ZrFe6P4 (P-6m2)

The starting structure is a guess, made by putting other elements into another crystal's structure, and relaxing or resizing it with learned potentials.

How was it computed?
The geometry is from r2SCAN (VASP, 450 eV cutoff) under symmetry constraints. Single-point runs followed with the hybrid HSE06 (VASP). Values from PBEsol (VASP) and the machine-learned potential SevenNet-0 follow a separate relaxation.

Computing times, on virtual CPUs of a shared Intel Xeon server
Method | k-points | One run
r2SCAN (VASP) | 6×6×9 | not given
r2SCAN (GPAW) | 6×6×9 | 6.8 min on 8 CPUs
PBEsol (VASP) | 6×6×9 | not given
TASK (VASP) | 6×6×9 | not given
revTPSS (VASP) | 6×6×9 | not given
HSE06 (VASP) | 6×6×10 | not given
SevenNet-0 | n/a | under 1 s on 1 CPU
PBEsol+DMFT (w2dynamics) | 12×8×8 | not given
One run is the wall time to compute the 11-atom cell from scratch, at fixed geometry with those k-points, plus any analysis of its bands, orbitals and charges, which differs between methods. HSE06 (VASP) takes its exact exchange from every second k-point along each axis. DMFT's k-points and times are for primitive cells, which can have fewer atoms, and one run covers its bands and all the iterations of its loop.

The properties listed below are for a state with no moment on Fe. The formation energy's elemental references include orthorhombic P. HSE06 tends to make a metal's bands too wide and its moments too large, so a GGA is often nearer to measurement. The density of states is a broadened average over interpolated bands, and can be 20% or more from the value at the Fermi level itself.

Where are the atoms?
Hexagonal, P-6m2 (No. 187), with a = 6.419 Å, c = 3.468 Å
P 1a (0, 0, 0), 3k (0.0463, 0.5231, 1/2)
Fe 3j (0.2021, 0.4042, 0), 3k (0.2638, 0.1319, 1/2)
Zr 1e (2/3, 1/3, 0)

What does the calculation predict?
Formation energy (eV/atom): r2SCAN gives −0.501, PBEsol gives −0.875, SevenNet-0 gives −0.740
Volume per atom (Å³): r2SCAN gives 11.25, PBEsol gives 11.14, SevenNet-0 gives 11.44
Bulk modulus (GPa): SevenNet-0 gives 169
Density of states within 0.4 eV of E_F (states/eV per atom): r2SCAN gives 0.58, HSE06 gives 0.26, PBEsol gives 0.74

It has no band gap in r2SCAN, and the states at the Fermi level are mainly Fe d. It has none in HSE06 either. Dynamical mean-field theory (PBEsol+DMFT in w2dynamics; U = 6.6 eV and J = 0.82 eV on Fe d; a static U of 2 eV on P p) describes the paramagnet at 600 K. Such results depend on U and J, and some true Mott insulators stay metals. The paramagnet is a Fermi liquid. It has a mass enhancement of 1.4 and no large unscreened d moment.

What is known of its stability?
At 0 K, SevenNet-0 finds no imaginary vibration in a supercell of 22 atoms.